Relaxed surfaces of Zr (P63/mmc)

Miller indices refer to the conventional cell with roughly a = 3.2 Å, c = 5.2 Å. A slab's termination, or an adsorbate's site, needn't be the most stable one. Unless it was free, the lattice is the bulk crystal's, which may come from another functional.

A (0001) slab (Zr4), relaxed in r2SCAN:
4
Lattice="3.2455 0 0 -1.6228 2.8107 0 0 0 22.7288" pbc="T T F"
Zr 1.623 0.937 7.6
Zr 0 1.874 10.014
Zr 1.623 0.937 12.715
Zr 0 1.874 15.129

A (0001) slab with F added as an adsorbate (FZr16), relaxed in r2SCAN with the first 8 atoms held:
17
Lattice="6.491 0 0 -3.2455 5.6214 0 0 0 22.7288" pbc="T T F"
Zr 1.623 0.937 6.35
Zr 4.868 0.937 6.35
Zr 0 3.748 6.35
Zr 3.246 3.748 6.35
Zr 0 1.874 8.764
Zr 3.246 1.874 8.764
Zr -1.623 4.684 8.764
Zr 1.623 4.684 8.764
Zr 1.6 0.924 11.472
Zr 4.891 0.924 11.472
Zr 0 3.748 11.458
Zr 3.246 3.773 11.472
Zr 3.245 1.873 13.807
Zr 0 1.898 13.935
Zr -1.602 4.673 13.935
Zr 1.602 4.672 13.935
F 3.244 5.621 15.13

A (0001) slab with F added as an adsorbate (FZr16), relaxed in r2SCAN with the first 8 atoms held:
17
Lattice="6.491 0 0 -3.2455 5.6214 0 0 0 22.7288" pbc="T T F"
Zr 1.623 0.937 6.35
Zr 4.868 0.937 6.35
Zr 0 3.748 6.35
Zr 3.246 3.748 6.35
Zr 0 1.874 8.764
Zr 3.246 1.874 8.764
Zr -1.623 4.684 8.764
Zr 1.623 4.684 8.764
Zr 4.868 1.002 11.444
Zr -0.056 3.715 11.444
Zr 3.302 3.715 11.444
Zr 1.623 0.937 11.54
Zr 1.623 4.684 13.686
Zr 0.016 1.865 14.01
Zr 3.23 1.865 14.01
Zr -1.623 4.703 14.01
F 1.623 0.937 15.303
